Relaxed surfaces of HgScIO6 (P312)

Miller indices refer to the conventional cell with roughly a = 5.3 Å, c = 4.7 Å. A slab's termination, or an adsorbate's site, needn't be the most stable one. Unless it was free, the lattice is the bulk crystal's, which may come from another functional.

A (0001) slab (6 Hg, 6 I, 36 O and 6 Sc atoms), relaxed in r2SCAN+rVV10:
54
Lattice="5.33 0 0 0 9.2318 0 0 0 29.2192" pbc="T T F"
Hg 0.024 9.212 8.354
O 2.144 0.111 8.636
O 4.197 1.772 8.655
O 1.762 2.78 8.729
O 4.347 7.363 8.679
O 4.647 4.765 8.795
O 1.497 6.357 8.759
I 2.661 1.584 9.786
Sc 0.025 3.146 9.77
I 5.326 6.132 9.796
Sc 2.636 7.645 9.856
O 3.432 0.161 10.76
O 1.078 1.538 10.805
O 0.775 7.56 10.83
O 3.54 2.841 10.855
O 0.733 4.784 10.909
O 3.777 6.271 10.889
Hg 2.682 4.63 12.193
Hg 5.308 9.205 12.269
O 4.251 1.606 13.538
O 1.83 2.819 13.529
O 1.995 0.111 13.555
O 4.616 4.74 13.556
O 1.538 6.252 13.572
O 4.428 7.434 13.586
I 2.685 1.52 14.599
Sc 0.026 3.059 14.566
I 5.31 6.135 14.621
Sc 2.639 7.675 14.653
O 1.127 1.637 15.648
O 3.567 2.818 15.633
O 3.379 0.124 15.663
O 0.67 4.727 15.664
O 3.744 6.221 15.681
O 0.835 7.435 15.69
Hg 5.313 0.014 17.027
Hg 2.687 4.589 16.95
O 1.932 0.168 18.31
O 4.218 1.655 18.33
O 1.89 2.944 18.389
O 1.587 6.154 18.414
O 4.455 7.457 18.364
O 4.563 4.777 18.46
I 2.669 1.517 19.423
Sc 0.029 3.029 19.363
I 0.004 6.2 19.434
Sc 2.64 7.762 19.45
O 3.348 0.149 20.424
O 1.168 1.741 20.461
O 3.648 2.748 20.54
O 0.903 7.396 20.491
O 0.521 4.727 20.583
O 3.798 6.388 20.564
Hg 2.641 4.596 20.865

A (0001) slab (10 Hg, 10 I, 60 O and 10 Sc atoms), relaxed in r2SCAN+rVV10 with the first 32 atoms held:
90
Lattice="5.33 0 0 0 9.2318 0 0 0 38.7654" pbc="T T F"
O 3.361 0.137 15.661
O 1.103 1.637 15.661
O 3.531 2.843 15.661
O 0.696 4.753 15.661
O 3.768 6.253 15.661
O 0.866 7.458 15.661
Hg 0 0 16.996
Hg 2.665 4.616 16.996
O 1.969 0.137 18.331
O 4.227 1.637 18.331
O 1.799 2.843 18.331
O 4.634 4.753 18.331
O 1.562 6.253 18.331
O 4.464 7.458 18.331
I 2.665 1.539 19.383
Sc 0 3.077 19.383
I 0 6.155 19.383
Sc 2.665 7.693 19.383
O 3.361 0.137 20.434
O 1.103 1.637 20.434
O 3.531 2.843 20.434
O 0.696 4.753 20.434
O 3.768 6.253 20.434
O 0.866 7.458 20.434
Hg 0 0 21.769
Hg 2.665 4.616 21.769
O 1.969 0.137 23.104
O 4.227 1.637 23.104
O 1.799 2.843 23.104
O 4.634 4.753 23.104
O 1.562 6.253 23.104
O 4.464 7.458 23.104
Hg 0.022 9.213 8.36
O 2.141 0.124 8.641
O 4.199 1.779 8.664
O 1.766 2.793 8.738
O 4.336 7.37 8.673
O 4.643 4.771 8.792
O 1.489 6.366 8.753
I 2.663 1.593 9.791
Sc 0.026 3.158 9.774
I 5.319 6.141 9.791
Sc 2.627 7.65 9.856
O 3.43 0.167 10.765
O 1.078 1.551 10.812
O 0.764 7.572 10.821
O 3.543 2.847 10.866
O 0.728 4.797 10.907
O 3.768 6.275 10.885
Hg 2.681 4.627 12.197
Hg 5.309 0.008 12.27
O 1.988 0.137 13.549
O 4.232 1.641 13.557
O 1.801 2.838 13.551
O 4.628 4.752 13.56
O 1.555 6.262 13.553
O 4.455 7.455 13.562
I 2.665 1.54 14.61
Sc 0.003 3.081 14.607
I 5.329 6.154 14.608
Sc 2.663 7.691 14.616
Sc 0.002 3.075 24.149
I 2.666 1.539 24.157
I 0 6.156 24.156
Sc 2.662 7.697 24.159
O 3.367 0.136 25.205
O 1.11 1.646 25.213
O 3.54 2.839 25.203
O 0.677 4.753 25.216
O 3.763 6.257 25.208
O 0.864 7.454 25.214
Hg 2.686 4.624 26.496
Hg 5.314 0.011 26.568
O 1.937 0.181 27.858
O 4.227 1.659 27.881
O 1.901 2.956 27.945
O 4.452 7.463 27.9
O 4.565 4.783 28
O 1.587 6.166 27.953
Sc 0.038 3.035 28.909
I 2.676 1.525 28.974
I 0.002 6.209 28.974
Sc 2.639 7.774 28.992
O 3.352 0.155 29.973
O 1.176 1.75 30.013
O 0.899 7.408 30.027
O 3.659 2.754 30.092
O 0.524 4.74 30.124
O 3.796 6.395 30.102
Hg 2.643 4.597 30.405
